Relaxed structures from a DFT study of a neutral Al atom on Ga's site in clean GaN(10-10)

They can include metastable forms and reference structures, such as a clean host or a free molecule. Learned potentials proposed many of the starting structures, and made any amorphous part.

A slab (AlGa79H16N80), relaxed in r2SCAN+rVV10 with the first 48 atoms held:
176
Lattice="12.7076 0 0 0 10.3482 0 0 0 25" pbc="T T F"
H 0 4.658 6
H 3.177 4.658 6
H 6.354 4.658 6
H 9.531 4.658 6
H 0 9.832 6
H 3.177 9.832 6
H 6.354 9.832 6
H 9.531 9.832 6
H 0 2.281 6.529
H 3.177 2.281 6.529
H 6.354 2.281 6.529
H 9.531 2.281 6.529
H 0 7.455 6.529
H 3.177 7.455 6.529
H 6.354 7.455 6.529
H 9.531 7.455 6.529
Ga 0 0 7.483
Ga 3.177 0 7.483
Ga 6.354 0 7.483
Ga 9.531 0 7.483
N 0 1.949 7.483
N 3.177 1.949 7.483
N 6.354 1.949 7.483
N 9.531 1.949 7.483
Ga 0 5.174 7.483
Ga 3.177 5.174 7.483
Ga 6.354 5.174 7.483
Ga 9.531 5.174 7.483
N 0 7.123 7.483
N 3.177 7.123 7.483
N 6.354 7.123 7.483
N 9.531 7.123 7.483
Ga 1.589 2.587 8.4
Ga 4.765 2.587 8.4
Ga 7.942 2.587 8.4
Ga 11.119 2.587 8.4
N 1.589 4.536 8.4
N 4.765 4.536 8.4
N 7.942 4.536 8.4
N 11.119 4.536 8.4
Ga 1.589 7.761 8.4
Ga 4.765 7.761 8.4
Ga 7.942 7.761 8.4
Ga 11.119 7.761 8.4
N 1.589 9.71 8.4
N 4.765 9.71 8.4
N 7.942 9.71 8.4
N 11.119 9.71 8.4
N 1.588 1.931 10.217
N 4.765 1.931 10.218
N 7.942 1.931 10.217
N 11.119 1.931 10.218
Ga 1.588 5.148 10.229
Ga 4.765 5.148 10.229
Ga 7.943 5.148 10.229
Ga 11.119 5.148 10.229
N 1.588 7.105 10.217
N 4.765 7.105 10.217
N 7.942 7.105 10.217
N 11.119 7.105 10.218
Ga 1.588 10.322 10.23
Ga 4.765 10.322 10.229
Ga 7.942 10.322 10.23
Ga 11.119 10.322 10.23
Ga 0 2.571 11.146
Ga 3.177 2.571 11.145
Ga 6.354 2.571 11.145
Ga 9.531 2.571 11.146
Ga 0 7.745 11.145
Ga 3.177 7.745 11.145
Ga 6.354 7.745 11.145
Ga 9.531 7.745 11.145
N 0 4.518 11.157
N 3.177 4.518 11.156
N 6.354 4.518 11.156
N 9.531 4.518 11.157
N 0 9.693 11.157
N 3.177 9.693 11.157
N 6.354 9.693 11.157
N 9.531 9.693 11.157
N 0 1.93 12.98
N 3.177 1.93 12.979
N 6.354 1.93 12.979
N 9.53 1.93 12.98
Ga 0 5.152 12.989
Ga 3.176 5.152 12.989
Ga 6.354 5.152 12.989
Ga 9.531 5.152 12.989
N 0 7.104 12.979
N 3.177 7.104 12.979
N 6.354 7.104 12.979
N 9.531 7.104 12.979
Ga 0 10.326 12.99
Ga 3.177 10.326 12.989
Ga 6.354 10.326 12.989
Ga 9.531 10.326 12.99
Ga 1.589 2.573 13.891
Ga 4.765 2.573 13.889
Ga 7.942 2.573 13.892
Ga 11.119 2.573 13.891
N 1.588 4.519 13.904
N 4.765 4.519 13.902
N 7.943 4.519 13.904
N 11.119 4.519 13.905
Ga 1.589 7.747 13.891
Ga 4.765 7.747 13.89
Ga 7.942 7.747 13.891
Ga 11.119 7.747 13.891
N 1.589 9.693 13.905
N 4.765 9.693 13.904
N 7.942 9.693 13.905
N 11.119 9.693 13.905
N 1.59 1.926 15.735
N 4.765 1.926 15.731
N 7.94 1.926 15.735
N 11.119 1.926 15.734
N 1.589 7.101 15.733
N 4.765 7.101 15.732
N 7.942 7.101 15.733
N 11.119 7.1 15.733
Ga 1.588 5.145 15.754
Ga 4.765 5.144 15.752
Ga 7.943 5.145 15.754
Ga 11.119 5.144 15.755
Ga 1.589 10.317 15.755
Ga 4.765 10.317 15.753
Ga 7.942 10.317 15.755
Ga 11.119 10.318 15.755
Ga 0.001 2.588 16.608
Ga 3.178 2.59 16.608
Ga 6.352 2.59 16.608
Ga 9.53 2.588 16.608
Ga 0 7.761 16.608
Ga 3.178 7.759 16.61
Ga 6.353 7.759 16.61
Ga 9.531 7.761 16.608
N 0 4.524 16.657
N 3.176 4.526 16.652
N 6.355 4.526 16.652
N 9.531 4.524 16.657
N 0 9.698 16.657
N 3.178 9.697 16.658
N 6.353 9.697 16.658
N 9.531 9.698 16.657
N 0.004 1.906 18.503
N 3.206 1.917 18.514
N 6.325 1.917 18.514
N 9.526 1.906 18.503
N 0.001 7.08 18.503
N 3.182 7.074 18.506
N 6.349 7.074 18.506
N 9.53 7.08 18.503
Ga 0.002 5.134 18.586
Ga 3.192 5.123 18.589
Ga 6.339 5.123 18.589
Ga 9.529 5.134 18.586
Ga 0 10.309 18.586
Ga 3.176 10.314 18.582
Ga 6.355 10.314 18.582
Ga 9.53 10.309 18.586
Ga 1.599 2.723 19.132
Al 4.765 2.692 19.112
Ga 7.932 2.723 19.132
Ga 11.119 2.724 19.137
Ga 1.592 7.897 19.136
Ga 4.765 7.905 19.139
Ga 7.939 7.897 19.136
Ga 11.119 7.899 19.137
N 4.765 4.438 19.346
N 1.592 4.515 19.381
N 7.939 4.515 19.38
N 11.119 4.516 19.384
N 1.591 9.691 19.382
N 4.765 9.697 19.388
N 7.94 9.69 19.382
N 11.119 9.691 19.386

A slab (AlGa79H16N80), relaxed in r2SCAN+rVV10 with the first 48 atoms held:
176
Lattice="12.7076 0 0 0 10.3482 0 0 0 25" pbc="T T F"
H 0 4.658 6
H 3.177 4.658 6
H 6.354 4.658 6
H 9.531 4.658 6
H 0 9.832 6
H 3.177 9.832 6
H 6.354 9.832 6
H 9.531 9.832 6
H 0 2.281 6.529
H 3.177 2.281 6.529
H 6.354 2.281 6.529
H 9.531 2.281 6.529
H 0 7.455 6.529
H 3.177 7.455 6.529
H 6.354 7.455 6.529
H 9.531 7.455 6.529
Ga 0 0 7.483
Ga 3.177 0 7.483
Ga 6.354 0 7.483
Ga 9.531 0 7.483
N 0 1.949 7.483
N 3.177 1.949 7.483
N 6.354 1.949 7.483
N 9.531 1.949 7.483
Ga 0 5.174 7.483
Ga 3.177 5.174 7.483
Ga 6.354 5.174 7.483
Ga 9.531 5.174 7.483
N 0 7.123 7.483
N 3.177 7.123 7.483
N 6.354 7.123 7.483
N 9.531 7.123 7.483
Ga 1.589 2.587 8.4
Ga 4.765 2.587 8.4
Ga 7.942 2.587 8.4
Ga 11.119 2.587 8.4
N 1.589 4.536 8.4
N 4.765 4.536 8.4
N 7.942 4.536 8.4
N 11.119 4.536 8.4
Ga 1.589 7.761 8.4
Ga 4.765 7.761 8.4
Ga 7.942 7.761 8.4
Ga 11.119 7.761 8.4
N 1.589 9.71 8.4
N 4.765 9.71 8.4
N 7.942 9.71 8.4
N 11.119 9.71 8.4
N 1.588 1.931 10.217
N 4.765 1.931 10.217
N 7.942 1.931 10.217
N 11.119 1.931 10.217
Ga 1.588 5.148 10.23
Ga 4.765 5.148 10.23
Ga 7.942 5.148 10.23
Ga 11.119 5.148 10.23
N 1.588 7.105 10.217
N 4.765 7.105 10.217
N 7.942 7.105 10.218
N 11.119 7.105 10.218
Ga 1.589 10.322 10.23
Ga 4.765 10.322 10.23
Ga 7.942 10.322 10.23
Ga 11.12 10.322 10.23
Ga 0 2.571 11.145
Ga 3.177 2.572 11.144
Ga 6.354 2.571 11.145
Ga 9.531 2.571 11.144
Ga 0 7.745 11.146
Ga 3.177 7.745 11.145
Ga 6.354 7.745 11.146
Ga 9.531 7.745 11.145
N 0 4.518 11.157
N 3.177 4.519 11.157
N 6.354 4.518 11.157
N 9.531 4.518 11.157
N 0.001 9.692 11.158
N 3.177 9.693 11.157
N 6.353 9.692 11.158
N 9.531 9.692 11.156
N 0 1.929 12.978
N 3.177 1.93 12.978
N 6.354 1.929 12.978
N 9.531 1.929 12.978
Ga 0 5.152 12.99
Ga 3.177 5.152 12.989
Ga 6.354 5.152 12.99
Ga 9.531 5.152 12.99
N 0 7.104 12.98
N 3.177 7.104 12.979
N 6.353 7.104 12.98
N 9.531 7.103 12.979
Ga 0.001 10.326 12.991
Ga 3.177 10.327 12.99
Ga 6.353 10.326 12.991
Ga 9.531 10.326 12.988
Ga 1.588 2.573 13.889
Ga 4.766 2.573 13.889
Ga 7.943 2.572 13.889
Ga 11.119 2.572 13.889
N 1.589 4.52 13.905
N 4.765 4.52 13.905
N 7.942 4.519 13.905
N 11.119 4.519 13.905
Ga 1.589 7.747 13.891
Ga 4.765 7.747 13.891
Ga 7.942 7.747 13.891
Ga 11.119 7.747 13.891
N 1.591 9.693 13.908
N 4.763 9.693 13.908
N 7.943 9.693 13.903
N 11.119 9.692 13.903
N 1.587 1.926 15.729
N 4.767 1.926 15.729
N 7.943 1.926 15.731
N 11.118 1.926 15.731
N 1.592 7.103 15.735
N 4.762 7.103 15.735
N 7.943 7.099 15.733
N 11.119 7.099 15.733
Ga 1.59 5.144 15.756
Ga 4.764 5.144 15.756
Ga 7.942 5.143 15.755
Ga 11.119 5.143 15.755
Ga 1.589 10.317 15.757
Ga 4.765 10.317 15.757
Ga 7.944 10.317 15.753
Ga 11.118 10.317 15.753
Ga -0.001 2.588 16.605
Ga 3.177 2.583 16.602
Ga 6.355 2.588 16.605
Ga 9.531 2.586 16.608
Ga 0 7.76 16.608
Ga 3.177 7.768 16.613
Ga 6.354 7.76 16.608
Ga 9.531 7.761 16.608
N 0.001 4.525 16.657
N 3.177 4.519 16.657
N 6.353 4.525 16.657
N 9.531 4.523 16.658
N 3.177 9.714 16.687
N 6.357 9.695 16.652
N 9.531 9.697 16.658
N 12.705 9.695 16.652
N 3.177 1.86 18.487
N 6.357 1.903 18.497
N 9.531 1.905 18.503
N 12.704 1.903 18.497
N 0.005 7.079 18.506
N 3.177 7.07 18.505
N 6.349 7.079 18.506
N 9.531 7.08 18.503
Al 3.177 10.31 18.547
Ga 0.005 5.13 18.589
Ga 3.177 5.127 18.588
Ga 6.349 5.13 18.589
Ga 9.531 5.134 18.587
Ga 0.006 10.307 18.58
Ga 6.348 10.307 18.58
Ga 9.531 10.307 18.588
Ga 1.597 2.704 19.125
Ga 4.757 2.704 19.125
Ga 7.941 2.725 19.136
Ga 11.12 2.725 19.136
Ga 1.594 7.91 19.128
Ga 4.76 7.91 19.128
Ga 7.94 7.897 19.138
Ga 11.121 7.897 19.137
N 1.629 9.706 19.32
N 4.725 9.706 19.32
N 1.592 4.495 19.38
N 4.762 4.495 19.38
N 7.941 4.517 19.385
N 11.121 4.517 19.386
N 7.937 9.689 19.383
N 11.125 9.689 19.383

A slab (AlGa79H16N80), relaxed in r2SCAN+rVV10 with the first 48 atoms held:
176
Lattice="12.7076 0 0 0 10.3482 0 0 0 25" pbc="T T F"
H 0 4.658 6
H 3.177 4.658 6
H 6.354 4.658 6
H 9.531 4.658 6
H 0 9.832 6
H 3.177 9.832 6
H 6.354 9.832 6
H 9.531 9.832 6
H 0 2.281 6.529
H 3.177 2.281 6.529
H 6.354 2.281 6.529
H 9.531 2.281 6.529
H 0 7.455 6.529
H 3.177 7.455 6.529
H 6.354 7.455 6.529
H 9.531 7.455 6.529
Ga 0 0 7.483
Ga 3.177 0 7.483
Ga 6.354 0 7.483
Ga 9.531 0 7.483
N 0 1.949 7.483
N 3.177 1.949 7.483
N 6.354 1.949 7.483
N 9.531 1.949 7.483
Ga 0 5.174 7.483
Ga 3.177 5.174 7.483
Ga 6.354 5.174 7.483
Ga 9.531 5.174 7.483
N 0 7.123 7.483
N 3.177 7.123 7.483
N 6.354 7.123 7.483
N 9.531 7.123 7.483
Ga 1.589 2.587 8.4
Ga 4.765 2.587 8.4
Ga 7.942 2.587 8.4
Ga 11.119 2.587 8.4
N 1.589 4.536 8.4
N 4.765 4.536 8.4
N 7.942 4.536 8.4
N 11.119 4.536 8.4
Ga 1.589 7.761 8.4
Ga 4.765 7.761 8.4
Ga 7.942 7.761 8.4
Ga 11.119 7.761 8.4
N 1.589 9.71 8.4
N 4.765 9.71 8.4
N 7.942 9.71 8.4
N 11.119 9.71 8.4
N 1.588 1.931 10.217
N 4.765 1.931 10.217
N 7.941 1.931 10.218
N 11.12 1.931 10.218
Ga 1.588 5.148 10.229
Ga 4.766 5.148 10.229
Ga 7.942 5.148 10.23
Ga 11.119 5.148 10.23
N 1.588 7.105 10.217
N 4.766 7.105 10.217
N 7.942 7.105 10.217
N 11.119 7.105 10.217
Ga 1.589 10.322 10.229
Ga 4.765 10.322 10.229
Ga 7.942 10.322 10.229
Ga 11.119 10.322 10.229
Ga 0.001 2.571 11.147
Ga 3.177 2.571 11.145
Ga 6.353 2.571 11.147
Ga 9.531 2.572 11.145
Ga 0 7.746 11.145
Ga 3.177 7.745 11.144
Ga 6.354 7.746 11.145
Ga 9.531 7.745 11.145
N 0 4.518 11.157
N 3.177 4.518 11.156
N 6.354 4.518 11.157
N 9.531 4.519 11.157
N 0 9.693 11.157
N 3.177 9.692 11.156
N 6.354 9.693 11.157
N 9.531 9.693 11.156
N 0.003 1.93 12.983
N 3.177 1.928 12.977
N 6.351 1.93 12.983
N 9.531 1.93 12.979
Ga 0.001 5.152 12.99
Ga 3.177 5.152 12.988
Ga 6.353 5.152 12.99
Ga 9.531 5.152 12.989
N 0 7.104 12.979
N 3.177 7.104 12.978
N 6.353 7.104 12.979
N 9.531 7.104 12.979
Ga 0 10.326 12.989
Ga 3.177 10.326 12.988
Ga 6.353 10.326 12.989
Ga 9.531 10.327 12.989
Ga 1.593 2.572 13.896
Ga 4.761 2.572 13.896
Ga 7.941 2.573 13.89
Ga 11.12 2.573 13.889
N 1.589 4.518 13.902
N 4.765 4.518 13.902
N 7.942 4.519 13.904
N 11.119 4.519 13.904
Ga 1.589 7.746 13.891
Ga 4.765 7.746 13.891
Ga 7.942 7.747 13.889
Ga 11.119 7.747 13.889
N 1.589 9.694 13.905
N 4.765 9.694 13.905
N 7.942 9.693 13.903
N 11.119 9.693 13.903
N 1.625 1.942 15.749
N 4.729 1.942 15.749
N 7.938 1.927 15.732
N 11.123 1.927 15.732
N 1.591 7.092 15.732
N 4.763 7.092 15.732
N 7.941 7.101 15.732
N 11.12 7.101 15.732
Ga 1.597 5.132 15.756
Ga 4.757 5.132 15.756
Ga 7.941 5.144 15.754
Ga 11.121 5.144 15.754
Ga 1.591 10.327 15.752
Ga 4.763 10.327 15.752
Ga 7.942 10.318 15.752
Ga 11.12 10.318 15.752
Ga 0.009 2.586 16.602
Al 3.177 2.576 16.602
Ga 6.345 2.586 16.602
Ga 9.531 2.587 16.605
N 3.177 4.466 16.65
Ga 0.004 7.761 16.604
Ga 3.177 7.76 16.602
Ga 6.35 7.761 16.604
Ga 9.531 7.762 16.606
N 3.177 9.694 16.649
N 0.001 4.523 16.656
N 6.353 4.523 16.656
N 9.531 4.524 16.655
N 0.003 9.7 16.653
N 6.351 9.699 16.652
N 9.531 9.699 16.655
N 3.177 1.923 18.432
N -0.001 1.905 18.498
N 6.354 1.906 18.498
N 9.531 1.907 18.5
N 0.003 7.082 18.501
N 3.177 7.076 18.494
N 6.351 7.082 18.501
N 9.531 7.081 18.5
Ga 0.001 5.136 18.585
Ga 3.177 5.127 18.572
Ga 6.353 5.136 18.585
Ga 9.531 5.135 18.584
Ga 0 10.309 18.582
Ga 3.177 10.319 18.569
Ga 6.354 10.309 18.582
Ga 9.531 10.31 18.584
Ga 1.592 2.726 19.116
Ga 4.762 2.726 19.116
Ga 7.941 2.727 19.133
Ga 11.12 2.727 19.133
Ga 1.593 7.904 19.131
Ga 4.761 7.904 19.131
Ga 7.941 7.899 19.135
Ga 11.12 7.899 19.135
N 1.591 4.515 19.383
N 4.763 4.515 19.383
N 7.942 4.518 19.384
N 11.12 4.518 19.384
N 1.593 9.697 19.377
N 4.761 9.697 19.377
N 7.942 9.691 19.382
N 11.12 9.691 19.382

A slab (AlGa79H16N80), relaxed in r2SCAN+rVV10 with the first 48 atoms held:
176
Lattice="12.7076 0 0 0 10.3482 0 0 0 25" pbc="T T F"
H 0 4.658 6
H 3.177 4.658 6
H 6.354 4.658 6
H 9.531 4.658 6
H 0 9.832 6
H 3.177 9.832 6
H 6.354 9.832 6
H 9.531 9.832 6
H 0 2.281 6.529
H 3.177 2.281 6.529
H 6.354 2.281 6.529
H 9.531 2.281 6.529
H 0 7.455 6.529
H 3.177 7.455 6.529
H 6.354 7.455 6.529
H 9.531 7.455 6.529
Ga 0 0 7.483
Ga 3.177 0 7.483
Ga 6.354 0 7.483
Ga 9.531 0 7.483
N 0 1.949 7.483
N 3.177 1.949 7.483
N 6.354 1.949 7.483
N 9.531 1.949 7.483
Ga 0 5.174 7.483
Ga 3.177 5.174 7.483
Ga 6.354 5.174 7.483
Ga 9.531 5.174 7.483
N 0 7.123 7.483
N 3.177 7.123 7.483
N 6.354 7.123 7.483
N 9.531 7.123 7.483
Ga 1.589 2.587 8.4
Ga 4.765 2.587 8.4
Ga 7.942 2.587 8.4
Ga 11.119 2.587 8.4
N 1.589 4.536 8.4
N 4.765 4.536 8.4
N 7.942 4.536 8.4
N 11.119 4.536 8.4
Ga 1.589 7.761 8.4
Ga 4.765 7.761 8.4
Ga 7.942 7.761 8.4
Ga 11.119 7.761 8.4
N 1.589 9.71 8.4
N 4.765 9.71 8.4
N 7.942 9.71 8.4
N 11.119 9.71 8.4
N 1.589 1.93 10.217
N 4.765 1.931 10.217
N 7.942 1.93 10.217
N 11.119 1.931 10.217
Ga 1.589 5.148 10.229
Ga 4.765 5.148 10.229
Ga 7.942 5.148 10.229
Ga 11.119 5.148 10.229
N 1.589 7.105 10.218
N 4.765 7.105 10.217
N 7.942 7.105 10.218
N 11.119 7.105 10.217
Ga 1.59 10.322 10.231
Ga 4.765 10.322 10.23
Ga 7.94 10.321 10.231
Ga 11.119 10.322 10.229
Ga 0 2.571 11.144
Ga 3.177 2.571 11.145
Ga 6.353 2.571 11.145
Ga 9.53 2.571 11.144
Ga 0 7.746 11.144
Ga 3.178 7.745 11.145
Ga 6.353 7.745 11.145
Ga 9.531 7.746 11.144
N 0 4.518 11.156
N 3.177 4.519 11.157
N 6.354 4.519 11.157
N 9.531 4.518 11.156
N 0 9.692 11.156
N 3.18 9.692 11.162
N 6.351 9.692 11.162
N 9.53 9.692 11.156
N 0 1.93 12.977
N 3.177 1.928 12.978
N 6.354 1.928 12.978
N 9.531 1.93 12.978
Ga 0 5.152 12.988
Ga 3.179 5.152 12.99
Ga 6.351 5.152 12.99
Ga 9.53 5.152 12.988
N 0 7.103 12.978
N 3.18 7.105 12.98
N 6.351 7.105 12.98
N 9.531 7.103 12.978
Ga 0.001 10.326 12.988
Ga 3.182 10.325 12.996
Ga 6.349 10.325 12.996
Ga 9.53 10.326 12.988
Ga 1.589 2.573 13.888
Ga 4.765 2.564 13.894
Ga 7.942 2.573 13.888
Ga 11.119 2.573 13.888
N 1.589 4.519 13.903
N 4.765 4.511 13.905
N 7.942 4.519 13.903
N 11.119 4.519 13.903
Ga 1.589 7.746 13.888
Ga 7.942 7.746 13.888
Ga 11.119 7.747 13.888
Ga 4.765 7.756 13.892
N 1.588 9.691 13.902
N 4.765 9.708 13.946
N 7.942 9.691 13.902
N 11.119 9.693 13.902
N 1.589 1.925 15.73
N 4.765 1.875 15.729
N 7.942 1.925 15.73
N 11.119 1.926 15.73
N 1.592 7.102 15.732
N 4.765 7.095 15.728
N 7.939 7.102 15.732
N 11.119 7.101 15.73
Al 4.765 10.317 15.746
Ga 1.592 5.143 15.753
Ga 4.765 5.142 15.751
Ga 7.939 5.143 15.753
Ga 11.119 5.144 15.752
Ga 1.598 10.316 15.752
Ga 7.933 10.316 15.752
Ga 11.119 10.318 15.751
Ga 0.001 2.588 16.604
Ga 3.184 2.576 16.6
Ga 6.347 2.576 16.6
Ga 9.53 2.588 16.604
Ga 0.001 7.761 16.604
Ga 3.182 7.772 16.6
Ga 6.349 7.772 16.6
Ga 9.53 7.762 16.604
N 3.217 9.713 16.624
N 6.314 9.713 16.624
N 0.001 4.525 16.654
N 3.18 4.514 16.651
N 6.351 4.514 16.651
N 9.53 4.525 16.654
N 0.004 9.698 16.651
N 9.526 9.698 16.651
N 0 1.907 18.498
N 3.179 1.906 18.497
N 6.352 1.906 18.497
N 9.53 1.907 18.498
N 0 7.081 18.499
N 3.178 7.081 18.492
N 6.353 7.081 18.491
N 9.531 7.08 18.499
Ga 0 5.135 18.583
Ga 3.178 5.134 18.578
Ga 6.353 5.134 18.578
Ga 9.531 5.135 18.583
Ga 0.001 10.31 18.579
Ga 3.183 10.309 18.568
Ga 6.348 10.309 18.568
Ga 9.53 10.311 18.579
Ga 1.59 2.726 19.131
Ga 4.765 2.727 19.134
Ga 7.94 2.726 19.131
Ga 11.119 2.726 19.133
Ga 1.59 7.899 19.128
Ga 4.765 7.898 19.132
Ga 7.941 7.899 19.129
Ga 11.119 7.901 19.133
N 1.59 4.518 19.38
N 4.765 4.519 19.382
N 7.941 4.518 19.38
N 11.119 4.517 19.383
N 1.594 9.691 19.366
N 4.765 9.69 19.38
N 7.937 9.692 19.366
N 11.119 9.693 19.378

A slab (AlGa79H16N80), relaxed in r2SCAN+rVV10 with the first 48 atoms held:
176
Lattice="12.7076 0 0 0 10.3482 0 0 0 25" pbc="T T F"
H 0 4.658 6
H 3.177 4.658 6
H 6.354 4.658 6
H 9.531 4.658 6
H 0 9.832 6
H 3.177 9.832 6
H 6.354 9.832 6
H 9.531 9.832 6
H 0 2.281 6.529
H 3.177 2.281 6.529
H 6.354 2.281 6.529
H 9.531 2.281 6.529
H 0 7.455 6.529
H 3.177 7.455 6.529
H 6.354 7.455 6.529
H 9.531 7.455 6.529
Ga 0 0 7.483
Ga 3.177 0 7.483
Ga 6.354 0 7.483
Ga 9.531 0 7.483
N 0 1.949 7.483
N 3.177 1.949 7.483
N 6.354 1.949 7.483
N 9.531 1.949 7.483
Ga 0 5.174 7.483
Ga 3.177 5.174 7.483
Ga 6.354 5.174 7.483
Ga 9.531 5.174 7.483
N 0 7.123 7.483
N 3.177 7.123 7.483
N 6.354 7.123 7.483
N 9.531 7.123 7.483
Ga 1.589 2.587 8.4
Ga 4.765 2.587 8.4
Ga 7.942 2.587 8.4
Ga 11.119 2.587 8.4
N 1.589 4.536 8.4
N 4.765 4.536 8.4
N 7.942 4.536 8.4
N 11.119 4.536 8.4
Ga 1.589 7.761 8.4
Ga 4.765 7.761 8.4
Ga 7.942 7.761 8.4
Ga 11.119 7.761 8.4
N 1.589 9.71 8.4
N 4.765 9.71 8.4
N 7.942 9.71 8.4
N 11.119 9.71 8.4
N 1.588 1.929 10.216
N 4.765 1.929 10.216
N 7.942 1.931 10.217
N 11.119 1.931 10.217
Ga 1.591 5.147 10.23
Ga 4.763 5.147 10.23
Ga 7.942 5.147 10.229
Ga 11.119 5.147 10.229
N 1.592 7.106 10.218
N 4.762 7.106 10.218
N 7.942 7.104 10.217
N 11.119 7.104 10.217
Ga 1.594 10.32 10.233
Ga 4.76 10.32 10.233
Ga 7.941 10.322 10.229
Ga 11.12 10.322 10.229
Ga 0 2.571 11.143
Ga 3.177 2.561 11.149
Ga 6.353 2.571 11.143
Ga 9.531 2.571 11.143
Ga 0 7.745 11.143
Ga 6.353 7.745 11.143
Ga 9.531 7.746 11.143
Ga 3.177 7.755 11.146
N 0.001 4.519 11.155
N 3.177 4.51 11.157
N 6.353 4.519 11.155
N 9.531 4.518 11.155
N 0.001 9.691 11.154
N 3.177 9.708 11.196
N 6.353 9.691 11.154
N 9.531 9.692 11.155
N 0.001 1.928 12.976
N 3.177 1.876 12.975
N 6.353 1.928 12.976
N 9.531 1.929 12.977
Ga 0.003 5.151 12.988
Ga 3.177 5.151 12.986
Ga 6.351 5.152 12.988
Ga 9.531 5.152 12.987
N 0.004 7.105 12.978
N 3.177 7.099 12.975
N 6.35 7.105 12.978
N 9.531 7.104 12.977
Ga 0.01 10.325 12.986
Al 3.177 10.322 12.983
Ga 6.344 10.325 12.986
Ga 9.531 10.326 12.986
Ga 1.596 2.562 13.882
Ga 4.758 2.562 13.882
Ga 7.941 2.573 13.886
Ga 11.121 2.573 13.886
N 1.592 4.51 13.899
N 4.762 4.51 13.899
N 7.941 4.519 13.9
N 11.12 4.519 13.9
Ga 7.941 7.747 13.886
Ga 11.12 7.747 13.886
Ga 1.593 7.756 13.883
Ga 4.761 7.756 13.883
N 1.628 9.709 13.875
N 4.725 9.709 13.875
N 7.937 9.693 13.898
N 11.125 9.693 13.898
N 1.589 1.926 15.727
N 4.764 1.926 15.727
N 7.942 1.927 15.728
N 11.12 1.927 15.728
Ga 1.589 5.143 15.746
Ga 4.764 5.143 15.746
Ga 7.942 5.144 15.75
Ga 11.119 5.144 15.75
N 1.589 7.102 15.723
N 4.765 7.102 15.723
N 7.942 7.101 15.728
N 11.119 7.101 15.728
Ga 1.594 10.317 15.738
Ga 4.76 10.317 15.738
Ga 7.941 10.319 15.747
Ga 11.121 10.319 15.747
Ga 0.002 2.588 16.6
Ga 3.177 2.588 16.602
Ga 6.352 2.588 16.6
Ga 9.531 2.588 16.602
Ga 0.001 7.761 16.6
Ga 3.177 7.761 16.602
Ga 6.353 7.761 16.6
Ga 9.531 7.762 16.602
N 0.005 9.698 16.644
N 6.349 9.698 16.643
N 9.531 9.699 16.648
N 0.001 4.525 16.651
N 3.177 4.525 16.652
N 6.353 4.525 16.651
N 9.531 4.524 16.652
N 3.177 9.697 16.65
N 0.001 1.907 18.495
N 3.177 1.907 18.496
N 6.353 1.907 18.495
N 9.531 1.907 18.496
N 0.001 7.081 18.495
N 3.177 7.08 18.496
N 6.353 7.081 18.495
N 9.531 7.081 18.496
Ga 0.001 5.135 18.58
Ga 3.177 5.135 18.581
Ga 6.353 5.135 18.58
Ga 9.531 5.135 18.581
Ga 0.002 10.31 18.575
Ga 3.177 10.31 18.578
Ga 6.352 10.31 18.575
Ga 9.531 10.31 18.577
Ga 1.589 2.726 19.132
Ga 4.765 2.726 19.132
Ga 7.942 2.726 19.13
Ga 11.12 2.726 19.13
Ga 1.589 7.9 19.131
Ga 4.765 7.9 19.131
Ga 7.942 7.9 19.129
Ga 11.12 7.9 19.129
N 1.589 4.517 19.381
N 4.765 4.517 19.381
N 7.942 4.517 19.379
N 11.12 4.517 19.379
N 1.589 9.692 19.378
N 4.765 9.692 19.378
N 7.941 9.692 19.373
N 11.121 9.692 19.373
